Relaxed structures from a DFT study of CCHCHCCCH2CH2CO adsorbed on Ir(211)

They can include metastable forms and reference structures, such as a clean host or a free molecule. Learned potentials proposed many of the starting structures, and made any amorphous part.

A slab (C8H6Ir72O), relaxed in rev-vdW-DF2 with the first 36 atoms held:
87
Lattice="10.5678 0 0 -2.1136 10.3543 0 0 0 25" pbc="T T F"
Ir 9.511 0.863 6
Ir 7.397 2.589 6
Ir 5.284 4.314 6
Ir 3.17 6.04 6
Ir 1.057 7.766 6
Ir -1.057 9.492 6
Ir 3.523 0 6.788
Ir 1.409 1.726 6.788
Ir -0.705 3.451 6.788
Ir 7.75 5.177 6.788
Ir 5.636 6.903 6.788
Ir 3.523 8.629 6.788
Ir 5.988 0.863 7.575
Ir 3.875 2.589 7.575
Ir 1.761 4.314 7.575
Ir -0.352 6.04 7.575
Ir 8.102 7.766 7.575
Ir 5.988 9.492 7.575
Ir 0 0 8.363
Ir 8.454 1.726 8.363
Ir 6.341 3.451 8.363
Ir 4.227 5.177 8.363
Ir 2.114 6.903 8.363
Ir 0 8.629 8.363
Ir 2.466 0.863 9.151
Ir 0.352 2.589 9.151
Ir 8.806 4.314 9.151
Ir 6.693 6.04 9.151
Ir 4.579 7.766 9.151
Ir 2.466 9.492 9.151
Ir 7.045 0 9.938
Ir 4.932 1.726 9.938
Ir 2.818 3.451 9.938
Ir 0.705 5.177 9.938
Ir -1.409 6.903 9.938
Ir 7.045 8.629 9.938
Ir 9.488 0.845 10.72
Ir 7.383 2.56 10.713
Ir 5.267 4.306 10.709
Ir 3.15 6.028 10.725
Ir 1.043 7.745 10.722
Ir -1.065 9.477 10.708
Ir 1.395 1.707 11.46
Ir 9.84 3.402 11.486
Ir 7.739 5.148 11.454
Ir 5.614 6.888 11.465
Ir 3.499 8.607 11.47
Ir 1.395 10.342 11.457
Ir 5.965 0.881 12.284
Ir 3.871 2.606 12.269
Ir 1.766 4.31 12.266
Ir -0.327 6.045 12.255
Ir 8.118 7.781 12.252
Ir 5.989 9.492 12.255
Ir 0.023 0.005 13.116
Ir 6.338 3.478 13.097
Ir 4.223 5.173 13.123
Ir -0.007 8.631 13.137
Ir 2.104 6.906 13.167
Ir 8.472 1.772 13.32
Ir 2.466 0.827 13.776
Ir 0.364 2.552 13.818
Ir 8.757 4.373 13.767
Ir 6.678 6.052 13.783
Ir 4.57 7.747 13.799
Ir 2.447 9.481 13.79
Ir 4.913 1.677 14.536
Ir 9.103 6.858 14.499
Ir 7.015 8.55 14.505
Ir 4.892 10.282 14.531
Ir 0.641 5.128 14.582
Ir 2.846 3.421 14.66
C 8.242 1.295 15.201
C 0.19 3.132 15.754
C 1.394 3.821 16.096
C 3.904 3.401 16.32
C 8.679 1.835 16.429
O 4.911 2.645 16.44
C 9.727 2.714 16.659
H 3.716 5.301 17.21
H 8.1 1.524 17.308
C 1.893 4.127 17.496
C 3.424 4.265 17.46
H 9.846 3.045 17.699
H 1.413 5.032 17.9
H 1.621 3.286 18.159
H 3.91 3.986 18.408

A slab (C8H6Ir72O), relaxed in rev-vdW-DF2 with the first 36 atoms held:
87
Lattice="10.5678 0 0 -2.1136 10.3543 0 0 0 25" pbc="T T F"
Ir 9.511 0.863 6
Ir 7.397 2.589 6
Ir 5.284 4.314 6
Ir 3.17 6.04 6
Ir 1.057 7.766 6
Ir -1.057 9.492 6
Ir 3.523 0 6.788
Ir 1.409 1.726 6.788
Ir -0.705 3.451 6.788
Ir 7.75 5.177 6.788
Ir 5.636 6.903 6.788
Ir 3.523 8.629 6.788
Ir 5.988 0.863 7.575
Ir 3.875 2.589 7.575
Ir 1.761 4.314 7.575
Ir -0.352 6.04 7.575
Ir 8.102 7.766 7.575
Ir 5.988 9.492 7.575
Ir 0 0 8.363
Ir 8.454 1.726 8.363
Ir 6.341 3.451 8.363
Ir 4.227 5.177 8.363
Ir 2.114 6.903 8.363
Ir 0 8.629 8.363
Ir 2.466 0.863 9.151
Ir 0.352 2.589 9.151
Ir 8.806 4.314 9.151
Ir 6.693 6.04 9.151
Ir 4.579 7.766 9.151
Ir 2.466 9.492 9.151
Ir 7.045 0 9.938
Ir 4.932 1.726 9.938
Ir 2.818 3.451 9.938
Ir 0.705 5.177 9.938
Ir -1.409 6.903 9.938
Ir 7.045 8.629 9.938
Ir 9.495 0.843 10.708
Ir 7.385 2.568 10.711
Ir 5.27 4.296 10.715
Ir 3.16 6.041 10.711
Ir 1.044 7.749 10.713
Ir -1.069 9.465 10.709
Ir 1.392 1.693 11.466
Ir 9.848 3.42 11.47
Ir 7.741 5.146 11.467
Ir 5.62 6.885 11.467
Ir 3.51 8.623 11.459
Ir 1.396 10.335 11.458
Ir 1.778 4.342 12.249
Ir 5.99 0.865 12.264
Ir 3.869 2.608 12.296
Ir -0.371 6.021 12.264
Ir 8.092 7.794 12.296
Ir 5.988 9.505 12.271
Ir 6.308 3.497 13.07
Ir 4.206 5.175 13.136
Ir 2.144 6.92 13.131
Ir 0.014 8.635 13.14
Ir 8.452 10.341 13.094
Ir 8.451 1.718 13.195
Ir 2.473 0.819 13.769
Ir 0.357 2.539 13.752
Ir 6.691 6.051 13.777
Ir 4.567 7.735 13.779
Ir 2.45 9.482 13.778
Ir 8.79 4.31 13.914
Ir 9.117 6.861 14.517
Ir 4.929 1.736 14.556
Ir 2.779 3.355 14.62
Ir 0.658 5.288 14.566
Ir 7.014 8.55 14.556
Ir 4.918 10.302 14.648
C 7.955 2.408 15.065
C 0.934 3.579 15.515
C 6.704 1.874 15.597
C -0.167 2.684 15.825
C 8.967 3.188 15.774
H 0.027 1.761 16.39
C 5.7 9.963 16.417
O 6.589 9.065 16.57
H 8.623 3.749 16.657
C 6.585 1.691 17.107
H 5.553 1.394 17.353
C 7.567 0.59 17.549
H 6.785 2.637 17.638
H 8.551 1.014 17.816
H 7.215 0.039 18.438

A slab (C8H6Ir72O), relaxed in rev-vdW-DF2 with the first 36 atoms held:
87
Lattice="10.5678 0 0 -2.1136 10.3543 0 0 0 25" pbc="T T F"
Ir 9.511 0.863 6
Ir 7.397 2.589 6
Ir 5.284 4.314 6
Ir 3.17 6.04 6
Ir 1.057 7.766 6
Ir -1.057 9.492 6
Ir 3.523 0 6.788
Ir 1.409 1.726 6.788
Ir -0.705 3.451 6.788
Ir 7.75 5.177 6.788
Ir 5.636 6.903 6.788
Ir 3.523 8.629 6.788
Ir 5.988 0.863 7.575
Ir 3.875 2.589 7.575
Ir 1.761 4.314 7.575
Ir -0.352 6.04 7.575
Ir 8.102 7.766 7.575
Ir 5.988 9.492 7.575
Ir 0 0 8.363
Ir 8.454 1.726 8.363
Ir 6.341 3.451 8.363
Ir 4.227 5.177 8.363
Ir 2.114 6.903 8.363
Ir 0 8.629 8.363
Ir 2.466 0.863 9.151
Ir 0.352 2.589 9.151
Ir 8.806 4.314 9.151
Ir 6.693 6.04 9.151
Ir 4.579 7.766 9.151
Ir 2.466 9.492 9.151
Ir 7.045 0 9.938
Ir 4.932 1.726 9.938
Ir 2.818 3.451 9.938
Ir 0.705 5.177 9.938
Ir -1.409 6.903 9.938
Ir 7.045 8.629 9.938
Ir 9.498 0.853 10.706
Ir 7.368 2.581 10.682
Ir 5.261 4.297 10.71
Ir 3.168 6.038 10.699
Ir 1.041 7.75 10.712
Ir -1.073 9.47 10.708
Ir 1.376 1.69 11.489
Ir 9.851 3.436 11.465
Ir 7.728 5.156 11.458
Ir 5.626 6.881 11.459
Ir 3.506 8.61 11.456
Ir 1.377 10.31 11.475
Ir 1.775 4.334 12.245
Ir 8.117 7.779 12.245
Ir 5.987 9.479 12.248
Ir 6.012 0.858 12.265
Ir 3.875 2.599 12.254
Ir -0.333 6.04 12.26
Ir 8.418 1.737 13.09
Ir 6.351 3.451 13.108
Ir 4.215 5.181 13.125
Ir 2.107 6.906 13.098
Ir 0.044 8.649 13.309
Ir 0.049 0 13.362
Ir 2.558 0.894 13.81
Ir 8.761 4.315 13.794
Ir 6.659 5.988 13.781
Ir 4.536 7.737 13.774
Ir 2.519 9.504 13.803
Ir 0.346 2.623 13.918
Ir 4.925 1.698 14.506
Ir 2.787 3.4 14.499
Ir 9.071 6.811 14.488
C 9.583 1.289 14.636
Ir 0.642 5.139 14.558
Ir 6.911 8.45 14.569
Ir 4.948 10.312 14.559
C -1.873 9.433 15.206
C -0.713 8.558 15.283
C 8.991 0.622 15.791
H 2 7.727 15.848
C 7.654 9.785 16.144
C 0.753 6.055 16.365
H 8.535 1.227 16.583
C 1.236 7.479 16.602
C 0.105 8.514 16.554
H 0.548 9.514 16.727
H 7.61 9.363 17.153
O 0.435 5.303 17.267
H -0.592 8.327 17.392
H 1.702 7.498 17.601

A slab (C8H6Ir72O), relaxed in rev-vdW-DF2 with the first 36 atoms held:
87
Lattice="10.5678 0 0 -2.1136 10.3543 0 0 0 25" pbc="T T F"
Ir 9.511 0.863 6
Ir 7.397 2.589 6
Ir 5.284 4.314 6
Ir 3.17 6.04 6
Ir 1.057 7.766 6
Ir -1.057 9.492 6
Ir 3.523 0 6.788
Ir 1.409 1.726 6.788
Ir -0.705 3.451 6.788
Ir 7.75 5.177 6.788
Ir 5.636 6.903 6.788
Ir 3.523 8.629 6.788
Ir 5.988 0.863 7.575
Ir 3.875 2.589 7.575
Ir 1.761 4.314 7.575
Ir -0.352 6.04 7.575
Ir 8.102 7.766 7.575
Ir 5.988 9.492 7.575
Ir 0 0 8.363
Ir 8.454 1.726 8.363
Ir 6.341 3.451 8.363
Ir 4.227 5.177 8.363
Ir 2.114 6.903 8.363
Ir 0 8.629 8.363
Ir 2.466 0.863 9.151
Ir 0.352 2.589 9.151
Ir 8.806 4.314 9.151
Ir 6.693 6.04 9.151
Ir 4.579 7.766 9.151
Ir 2.466 9.492 9.151
Ir 7.045 0 9.938
Ir 4.932 1.726 9.938
Ir 2.818 3.451 9.938
Ir 0.705 5.177 9.938
Ir -1.409 6.903 9.938
Ir 7.045 8.629 9.938
Ir 9.5 0.842 10.709
Ir 7.383 2.569 10.713
Ir 5.264 4.298 10.721
Ir 3.156 6.023 10.724
Ir 1.045 7.751 10.719
Ir -1.073 9.476 10.716
Ir 1.377 1.693 11.486
Ir 9.85 3.428 11.458
Ir 7.737 5.159 11.452
Ir 5.616 6.876 11.47
Ir 3.504 8.605 11.469
Ir 1.39 10.34 11.456
Ir -0.336 6.042 12.248
Ir 5.983 9.489 12.224
Ir 5.99 0.882 12.302
Ir 3.868 2.598 12.282
Ir 1.776 4.315 12.264
Ir 8.114 7.77 12.261
Ir 8.456 1.757 13.084
Ir 6.333 3.444 13.116
Ir -0.011 8.64 13.135
Ir 4.215 5.175 13.158
Ir 2.109 6.917 13.155
Ir 10.54 0.046 13.342
Ir 2.489 0.806 13.785
Ir 0.335 2.614 13.796
Ir 8.769 4.336 13.765
Ir 6.68 5.987 13.781
Ir 4.577 7.751 13.784
Ir 2.464 9.476 13.78
Ir 4.936 1.652 14.539
Ir 9.101 6.829 14.496
Ir 7 8.515 14.529
Ir 4.989 10.314 14.53
Ir 0.668 5.175 14.568
Ir 2.81 3.397 14.687
C 9.227 0.158 14.988
C 0.338 2.72 15.787
C 1.167 3.853 16.064
C 9.447 0.755 16.276
C 3.614 2.999 16.441
O 4.66 2.28 16.53
C -0.37 1.861 16.652
H 8.932 0.231 17.091
C 1.7 4.263 17.42
H 2.005 5.32 17.386
H -0.358 2.097 17.724
C 2.912 3.376 17.729
H 2.598 2.42 18.187
H 0.922 4.167 18.196
H 3.631 3.841 18.424
